Relaxed structures: amorphous Ag10Se65S25

A learned potential made each cell by melting and quenching, and DFT then relaxed it at 0 K.

A cell of the glass, with its volume free (10 Ag, 25 S and 65 Se atoms), relaxed in r2SCAN+rVV10:
100
Lattice="13.9631 0 0 0 13.9631 0 0 0 13.9631" pbc="T T T"
Se 2.813 8.575 0.211
Se 4.848 11.682 0.389
Se 12.758 4.818 0.84
Se 5.825 1.725 1.023
S 1.637 2.594 1
Se 0.312 13.218 1.12
Se 8.922 13.59 1.318
S 10.081 11.659 1.437
Se 4.187 9.789 1.643
Se 2.634 4.41 1.733
Se 10.711 8.171 1.721
Se 6.38 3.813 1.821
Ag 8.519 9.655 1.956
Ag 9.452 5.874 2.147
Se 7.049 7.402 2.083
Ag 6.694 12.42 2.206
Se 8.559 3.469 2.664
Se 1.943 13.021 2.843
Se 12.339 4.23 3.027
S 11.31 11.972 2.968
Se 0.567 7.691 3.161
Se 12.912 1.864 3.272
Se 0.934 9.98 3.424
Se 3.582 3.768 3.81
Se 5.98 0.173 4.14
Se 7.459 10.659 4.111
Se 6.426 6.798 4.316
Se 4.099 7.106 4.383
Se 12.486 7.451 4.375
Ag 12.033 10.059 4.471
Se 11.21 1.109 4.612
S 0.948 13.594 4.646
Se 9.48 6.506 4.746
Se 4.432 9.466 4.843
Se 1.438 3.665 4.878
Se 9.043 12.015 5.019
S 4.552 12.748 5.012
Ag 8.033 3.111 5.184
Se 2.291 10.152 5.412
Se 7.873 0.243 5.501
Se 10.183 4.581 5.885
Ag 2.926 0.322 5.997
Se 5.855 3.311 6.54
Se 12.838 6.428 6.509
S 11.912 2.05 6.6
Se 1.637 2.346 6.72
Se 11.712 11.36 6.725
Se 9.374 8.745 7.015
Se 0.011 11.863 7.003
Se 2.242 7.423 7.086
Se 6.177 5.672 7.57
Se 2.657 5.198 7.71
Se 7.383 9.709 7.774
Se 0.063 7.919 7.876
S 11.778 0.774 8.123
S 6.426 1.979 8.249
Se 9.449 4.628 8.207
Se 11.124 9.221 8.548
S 3.771 13.921 8.495
Se 9.592 0.978 8.726
S 4.953 12.249 8.719
S 8.792 12.898 8.68
Se 6.189 8.029 8.94
Se 4.502 5.284 9.159
Se 0.494 12.365 9.249
S 4.781 1.579 9.336
S 11.145 5.506 9.291
Se 3.098 9.681 9.817
Se 13.482 3.588 10.072
Se 1.652 2.694 10.176
Se 10.524 7.433 10.171
Se 0.893 10.33 10.403
Ag 7.894 6.806 10.479
S 4.408 11.338 10.476
Se 8.112 12.405 10.727
S 1.431 6.256 10.945
S 8.376 4.411 11.133
S 11.603 11.719 11.278
S 13.654 5.443 11.428
Se 1.675 0.908 11.748
Se 9.662 10.773 11.655
Se 6.363 3.902 11.763
S 12.194 0.973 11.92
S 10.358 1.97 11.92
Se 6.734 9.225 12.046
Se 2.893 5.292 12.429
Se 6.363 1.64 12.561
Ag 8.649 0.118 12.731
Se 4.231 7.146 12.765
S 11.936 13.109 12.793
S 7.935 7.663 13.002
S 13.398 8.08 13.184
Ag 0.534 10.177 13.317
Se 11.266 8.259 13.401
Se 3.068 1.634 13.484
Se 7.051 11.077 13.544
S 1.594 12.284 13.614
Se 10.602 4.889 13.73
S 10.045 2.728 13.816
Ag 6.441 5.738 13.876

A cell of the glass, with its volume free (10 Ag, 25 S and 65 Se atoms), relaxed in r2SCAN+rVV10:
100
Lattice="13.996 0 0 0 13.996 0 0 0 13.996" pbc="T T T"
S 12.644 9.111 0.032
Se 6.324 6.992 0.117
Se 8.276 13.034 0.152
Se 9.781 0.773 0.569
Se 9.613 4.784 0.963
Se 13.474 4.741 1.069
Se 1.452 10.832 1.416
Se 0.92 6.623 1.451
S 2.889 5.609 1.62
Se 6.049 10.213 1.627
S 2.752 12.593 1.59
Se 13.481 0.062 1.844
S 5.546 0.273 1.779
Se 2.78 8.985 2.015
Se 9.249 10.103 1.961
Se 10.752 6.367 2.162
Se 5.661 2.389 2.423
Ag 8.06 3.448 2.614
Se 9.434 1.286 2.839
Se 12.521 11.173 2.854
Se 9.061 7.919 2.957
Ag 11.925 1.779 3.123
S 13.507 3.808 3.072
Se 1.486 2.758 3.165
S 10.369 11.374 3.344
Se 6.632 5.464 3.399
Ag 5.418 11.926 3.458
Se 2.229 13.538 3.533
Se 2.847 4.653 3.6
Se 13.141 9.129 3.856
Se 2.443 8.14 4.281
S 10.157 4.199 4.735
Ag 6.664 2.101 4.94
Ag 10.816 8.343 4.889
Se 3.215 12.002 5.044
Se 7.043 13.451 5.026
Ag 1.117 10.337 5.156
S 5.959 4.593 5.289
S 12.966 6.144 5.593
Se 4.334 8.173 5.637
Se 12.412 13.197 5.57
Se 12.967 1.497 5.723
S 7.69 10.038 5.91
Se 2.938 2.116 5.987
Se 7.964 7.888 5.963
Se 9.197 2.727 6.08
Se 10.848 5.853 6.144
S 13.991 4.515 6.298
Se 11.021 10.317 6.649
Se 0.037 12.084 6.758
Se 5.826 12.828 6.867
Se 4.874 1.526 6.985
Se 7.392 5.043 7
Se 3.835 9.829 7.312
S 8.968 10.845 7.322
Ag 1.052 1.102 7.378
Ag 11.105 1.806 7.614
S 6.629 7.062 7.608
Se 1.634 9.406 7.788
Se 3.371 5.433 8.087
Se 11.92 8.765 8.193
Se 0.132 4.776 8.469
Se 10.929 13.429 8.67
Se 7.301 13.474 8.694
S 4.931 2.488 9.126
Se 3.023 3.422 9.357
Se 12.312 3.489 9.382
Ag 13.231 12.178 9.461
S 0.577 0.247 9.647
Se 9.163 5.409 9.72
Se 3.692 7.063 9.737
S 2.542 13.671 9.836
Se 7.974 3.311 9.918
Se 6.38 10.08 9.881
S 12.246 9.948 10.025
Se 5.972 12.369 10.276
Se 8.616 9.715 10.503
Ag 0.699 9.842 10.493
S 11.048 4.87 10.619
Se 5.834 6.509 10.573
Se 9.843 13.494 10.739
S 3.032 10.145 11.109
Se 13.763 7.122 11.167
S 10.42 1.527 11.47
Se 1.321 5.437 11.698
S 8.681 2.545 11.835
Se 0.371 3.231 11.953
Se 3 13.435 11.981
Se 13.583 12.07 12.518
Se 3.626 1.642 12.607
Se 5.616 5.333 12.59
S 8.55 9.532 12.692
S 12.26 7.511 12.803
Se 3.741 9.062 12.824
S 11.841 10.777 13.16
Se 8.526 7.422 13.359
Se 13.147 0.165 13.561
Se 1.816 2.621 13.697
Se 5.02 10.9 13.711
S 6.306 0.054 13.9

A cell of the glass, with its volume free (10 Ag, 25 S and 65 Se atoms), relaxed in r2SCAN+rVV10:
100
Lattice="13.9744 0 0 0 13.9744 0 0 0 13.9744" pbc="T T T"
Se 4.439 5.427 0.024
Se 12.428 12.66 0.071
S 4.146 13.864 0.672
Se 10.5 9.694 0.9
Se 7.387 11.926 0.945
Se 0.571 1.388 1.034
S 13.772 3.386 1.443
Se 12.307 0.488 1.535
Se 5.408 8.91 1.501
Se 12.521 10.77 1.474
Se 9.356 2.216 1.562
S 5.439 4.279 1.606
Se 1.754 5.85 1.922
Se 9.409 13.914 2.058
Se 7.249 7.425 2.292
Se 8.764 10.573 2.261
Ag 5.646 0.614 2.417
Se 9.759 5.293 2.847
Se 3.605 11.281 2.938
Se 5.786 5.849 3.173
Se 0.743 4.13 3.3
Se 2.429 7.539 3.324
S 2.372 13.138 3.317
S 11.417 6.561 3.579
Se 0.5 8.912 3.659
Se 5.648 11.765 3.955
S 0.617 12.646 4.149
Ag 8.156 0.178 4.27
Se 6.264 1.971 4.449
Se 11.389 2.196 4.403
S 11.412 12.111 4.467
Se 9.52 3.667 4.552
S 11.054 10.129 4.87
S 10.947 7.01 5.507
Ag 8.458 7.691 5.546
S 9.1 10.174 5.527
Se 4.408 1.154 5.646
Se 12.969 3.042 5.867
Se 5.949 8.607 5.94
Se 0.401 8.976 6.006
Se 5.668 10.902 6.17
Se 7.433 5.387 6.268
Se 2.617 9.738 6.391
Se 0.675 12.48 6.42
Se 11.359 13.09 6.423
Se 2.341 3.78 6.521
Se 1.468 6.021 6.534
Se 8.965 13.408 6.593
Se 5.13 5.201 6.696
Ag 3.783 7.454 6.715
Ag 11.986 5.278 7.027
S 1.274 0.444 7.189
Se 9.443 1.853 7.366
Se 5.273 0.282 7.632
Se 9.38 10.339 7.793
Ag 13.271 1.634 8.138
S 10.031 4.173 8.272
S 8.28 5.106 8.408
Se 0.119 5.998 8.448
Se 9.416 8.168 8.566
Se 6.226 2.164 8.807
Se 3.013 3.637 8.78
Ag 2.914 9.436 8.941
Ag 2.921 13.558 8.928
S 8.255 1.472 9.164
Ag 4.871 5.972 9.253
Se 6.339 11.414 9.351
Se 7.182 7.937 9.509
Se 13.04 9.057 9.726
Se 0.678 10.976 9.728
Se 0.986 3.236 9.9
Se 4.103 11.575 10.176
Se 10.181 12.44 10.161
Se 11.803 1.973 10.294
Se 2.905 7.29 10.319
Se 12.227 13.678 10.258
S 7.096 9.783 10.64
Se 1.645 1.091 10.911
S 6.197 4.787 11.065
Se 10.663 5.408 11.342
Se 11.724 9.286 11.539
Se 3.808 1.691 11.635
Se 7.094 13.613 11.652
Se 0.538 11.671 11.93
S 13.764 6.588 12.134
Se 3.992 8.176 12.218
Se 9.087 12.449 12.242
S 8.556 2.886 12.266
S 12.541 4.918 12.342
S 6.262 5.901 12.696
Ag 4.656 12.366 12.682
S 8.826 8.15 12.86
Se 7.001 1.578 13.043
S 12.935 8.103 13.153
Se 9.417 6.199 13.28
S 2.249 10.899 13.258
Se 10.391 2.247 13.406
S 2.317 8.884 13.483
Se 3.681 1.964 13.944
S 6.189 10.199 13.918

A cell of the glass, with its volume free (10 Ag, 25 S and 65 Se atoms), relaxed in r2SCAN+rVV10:
100
Lattice="14.0562 0 0 0 14.0562 0 0 0 14.0562" pbc="T T T"
Se 3.61 1.011 0.115
Se 6.916 5.014 0.074
Se 0.359 9.421 0.238
Ag 2.765 6.332 0.419
Ag 11.495 7.622 0.43
Ag 10.996 3.467 0.602
S 8.9 7.742 0.618
Se 0.866 3.359 0.745
S 8.995 12.121 0.917
Se 13.913 6.805 1.257
Se 5.42 8.867 1.43
Se 11.107 0.905 1.516
Se 7.455 3.3 1.659
Se 9.013 0.037 1.965
Se 5.27 12.405 2.156
Se 11.399 9.653 2.475
Se 9.162 10.595 2.468
Se 2.932 12.478 2.543
S 3.625 5.54 2.621
Se 8.313 7.168 2.673
Se 12.238 4.231 2.851
Ag 10.086 5.426 2.901
Se 13.481 12.665 2.925
Se 0.994 2.738 3.086
Se 6.026 10.419 3.12
Se 3.198 1.976 3.588
S 4.751 6.948 3.571
Se 0.02 7.36 3.59
Se 6.546 3.982 3.69
Se 1.725 9.042 3.669
Ag 12.01 0.466 3.883
Se 12.793 10.825 4.061
Ag 1.535 5.153 4.172
Ag 10.587 7.892 4.27
Se 2.825 13.881 4.42
Se 11.465 2.857 4.657
Se 3.415 8.073 4.944
Se 8.276 4.7 5.128
S 8.344 8.75 5.51
Se 8.285 12.814 5.486
Se 11.5 6.287 6.085
Se 11.629 13.216 6.062
Se 5.604 0.991 6.15
Se 8.804 2.711 6.278
Se 12.934 3.445 6.449
Se 4.144 4.699 6.648
S 6.422 13.023 6.593
Se 2.075 5.804 6.73
Se 13.389 7.377 6.882
S 9.753 13.673 7.002
Se 13.97 1.346 7.068
Se 2.186 1.853 7.235
Se 5.653 6.437 7.178
S 1.042 11.247 7.227
Se 9.088 8.771 7.485
Se 11.144 10.161 7.55
Se 6.862 2.357 7.579
S 3.986 9.956 7.821
S 1.968 9.555 7.946
Se 7.516 10.367 8.456
S 1.005 4.633 8.555
Se 3.445 13.185 8.573
Se 12.537 8.702 8.7
S 1.291 12.571 8.798
S 2.246 3.184 9.091
Se 8.358 4.81 9.252
S 4.373 11.294 9.346
Se 5.468 6.876 9.436
Se 10.273 6.142 9.768
S 12.561 13.731 10.204
S 10.588 0.176 10.298
S 6.552 5.176 10.433
Se 8.659 10.85 10.401
S 13.803 1.302 10.556
Se 11.897 4.752 10.612
Se 1.693 7.056 10.599
S 6.844 0.729 10.749
Ag 1.345 11.155 10.943
Ag 13.602 7.937 11.477
Se 2.785 8.963 11.487
Se 8.438 8.842 11.621
S 11.609 10.909 11.794
Se 6.103 8.81 11.945
Se 6.007 13.109 11.956
S 11.502 8.872 12.13
Se 7.123 2.342 12.187
Se 3.774 13.77 12.201
S 10.118 0.384 12.304
S 0.659 0.84 12.339
Se 9.601 2.499 12.408
Se 3.096 4.737 12.353
Ag 0.634 5.364 12.736
Se 12.154 5.241 12.962
Se 0.661 11.77 13.385
Se 12.353 11.97 13.549
S 8.841 5.915 13.627
Se 5.761 10.381 13.62
Se 4.375 3.166 13.683
S 13.685 1.74 13.884
Se 2.61 8.953 13.918

A cell of the glass, with its volume free (10 Ag, 25 S and 65 Se atoms), relaxed in r2SCAN+rVV10:
100
Lattice="14.0043 0 0 0 14.0043 0 0 0 14.0043" pbc="T T T"
Se 6.079 3.492 0.173
S 2.764 4.884 0.378
S 11.399 4.238 0.626
Ag 6.357 9.164 0.667
Ag 12.327 11.213 0.797
Se 3.888 11.817 0.755
Se 5.426 13.863 0.825
Se 10.194 7.464 0.93
S 8.012 3.346 1.231
Ag 13.309 6.77 1.246
Se 4.033 7.983 1.222
S 0.312 9.513 1.164
Se 1.055 3.852 1.26
Se 8.99 13.12 1.443
Se 11.135 2.245 1.628
Ag 2.158 1.54 1.684
Se 10.549 9.599 1.768
Se 2.024 12.677 1.852
S 11.09 13.166 1.993
Ag 6.321 6.564 2.138
S 4.621 0.973 2.454
Se 7.808 10.489 2.513
Se 3.028 9.17 2.928
S 0.199 1.057 3.32
Se 12.039 6.076 3.347
Se 7.619 2.994 3.39
Ag 0.549 5.224 3.365
Se 12.528 2.452 3.508
Se 5.87 11.423 3.505
Se 7.852 8.103 3.603
Se 4.249 3.994 3.854
S 6.351 4.7 4.048
S 1.866 7.542 4.027
Se 12.922 12.001 4.126
Se 2.502 12.754 4.224
Se 11.566 8.049 4.568
Ag 1.808 2.21 4.727
Ag 5.038 0.461 4.96
Se 1.028 11.171 5.148
Se 6.969 12.661 5.195
Se 6.355 8.294 5.342
Se 11.176 11.036 5.301
S 4.082 2.648 5.589
S 1.079 4.541 5.656
Se 9.466 4.12 5.788
Se 10.134 1.982 6.127
Se 2.23 7.938 6.122
S 10.133 12.576 6.523
Se 13.27 4.073 6.751
Se 7.712 9.576 6.827
Se 3.952 6.382 6.857
Se 11.872 7.69 6.865
S 6.542 11.415 7.026
S 1.252 1.104 7.189
Se 4.153 13.342 7.331
Se 13.443 9.384 7.448
Se 8.327 1.115 7.687
Se 6.685 2.68 7.667
S 10.001 5.051 7.825
S 8.938 6.71 7.788
Se 13.567 13.841 7.849
S 2.921 0.791 8.357
Se 2.956 11.034 8.44
Se 6.755 6.123 8.536
Se 10.611 12.531 8.671
S 13.834 4.944 8.769
Se 3.061 6.078 8.977
S 1.716 4.286 9.072
Se 4.702 9.349 9.203
Se 12.501 1.359 9.299
Se 0.061 8.448 9.512
Se 7.124 4.137 9.58
Se 9.072 11.054 9.698
S 10.197 9.215 10.09
Se 1.798 11.961 10.117
Se 6.486 13.985 10.171
Se 13.505 10.324 10.882
S 13.867 1.379 11.046
Se 10.329 5.986 10.986
Se 10.829 3.729 11.329
Se 4.577 9.156 11.465
S 7.487 1.309 11.632
Se 5.163 12.683 11.595
Se 11.379 9.705 11.912
Se 9.5 0.474 12.003
Se 3.761 2.663 11.986
Se 2.461 4.643 12.205
Se 6.288 10.63 12.228
Se 8.087 5.961 12.412
Ag 2.483 12.589 12.596
Ag 11.898 7.195 12.741
Se 12.883 0.555 12.841
S 12.395 3.853 12.893
S 0.376 6.928 12.945
Se 13.805 12.376 13.009
Se 2.303 1.225 13.062
Se 8.453 8.093 13.245
Se 9.067 12.481 13.163
Se 1.319 8.849 13.435
S 5.97 5.671 13.865

A cell of the glass, with its volume free (10 Ag, 25 S and 65 Se atoms), relaxed in r2SCAN+rVV10:
100
Lattice="13.9559 0 0 0 13.9559 0 0 0 13.9559" pbc="T T T"
S 2.367 13.929 0.121
S 11.144 5.473 0.319
Se 11.782 3.418 0.494
Se 9.627 2.303 0.554
Se 9.439 12.802 0.844
Se 12.572 11.587 0.944
Se 0.409 10.11 1.218
Se 5.687 13.066 1.391
S 13.37 8.181 1.579
Se 3.19 3.002 1.749
Se 0.87 3.468 1.832
Se 2.936 6.582 1.886
Se 3.865 11.644 1.966
S 2.188 13.096 1.984
Se 8.178 7.711 2.153
Se 13.899 1.346 2.285
Se 6.555 9.608 2.322
Se 6.962 5.866 2.635
S 3.054 8.557 2.827
S 5.541 0.65 2.914
Se 11.935 12.026 3.219
Se 9.762 11.051 3.262
Se 10.419 1.12 3.721
Se 12.644 8.397 3.677
Se 12.615 4.781 3.812
Se 5.04 8.657 3.812
Se 8.628 2.63 3.933
Se 10.517 5.793 4.22
Ag 9.456 8.612 4.343
S 6.686 0.049 4.565
Se 0.232 1.21 4.635
S 2.403 1.463 4.678
Se 3.336 4.911 4.874
Se 6.251 11.916 4.955
Se 5.264 3.568 5.104
Se 0.383 7.745 5.097
S 1.366 11.244 5.183
Ag 7.072 5.584 5.289
Ag 8.936 12.218 5.474
Se 9.426 4.171 5.561
Se 13.867 5.393 5.624
S 7.385 8.055 5.617
Se 10.548 0.351 5.956
S 2.968 10.313 5.969
Ag 11.651 11.901 6.103
S 10.782 9.324 6.323
Ag 2.83 13.885 6.544
Se 3.492 6.515 6.563
Se 4.425 11.827 6.71
Se 0.092 11.522 7.045
Se 4.618 2.28 7.058
S 11.5 7.745 7.376
Se 8.105 1.885 7.535
Se 6.905 8.379 7.739
Se 0.544 13.671 7.849
Se 8.543 11.18 7.91
Se 6.714 6.092 8.206
Se 2.26 5.478 8.33
Se 6.205 2.945 8.619
Se 12.399 3.529 8.805
Se 9.022 5.484 8.934
Se 10.896 11.14 8.865
Se 0.688 7.988 9.076
S 7.438 12.553 9.109
Se 10.214 7.447 9.2
Se 9.444 1 9.256
Se 3.345 0.308 9.706
Se 1.618 1.92 9.75
S 3.718 4.855 9.845
Se 4.827 11.313 9.788
Se 13.479 9.968 9.94
Se 2.525 10.765 9.976
Se 10.596 2.797 10.214
S 13.597 4.436 10.358
Se 2.662 8.42 10.375
Ag 5.23 6.631 10.589
Se 10.778 12.186 10.895
Ag 13.084 6.722 11.126
Ag 8.051 11.839 11.378
Se 0.141 1.228 11.612
S 7.327 3.085 11.577
Ag 2.019 3.933 11.623
S 4.394 0.792 11.662
Se 6.707 8.386 11.679
Se 6.571 0.971 11.767
S 12.743 9.086 11.814
S 0.119 13.052 11.758
S 5.265 11.476 12.021
S 10.766 5.909 12.262
Ag 10.501 9.962 12.334
Se 9.381 7.593 12.538
S 5.112 9.58 12.686
S 1.986 12.538 12.674
Se 9.697 0.534 13.003
Se 0.833 5.792 13.045
Se 5.049 5.154 13.276
S 3.773 3.342 13.546
Se 7.167 4.113 13.513
Se 2.51 7.282 13.57
Se 8.532 10.924 13.722
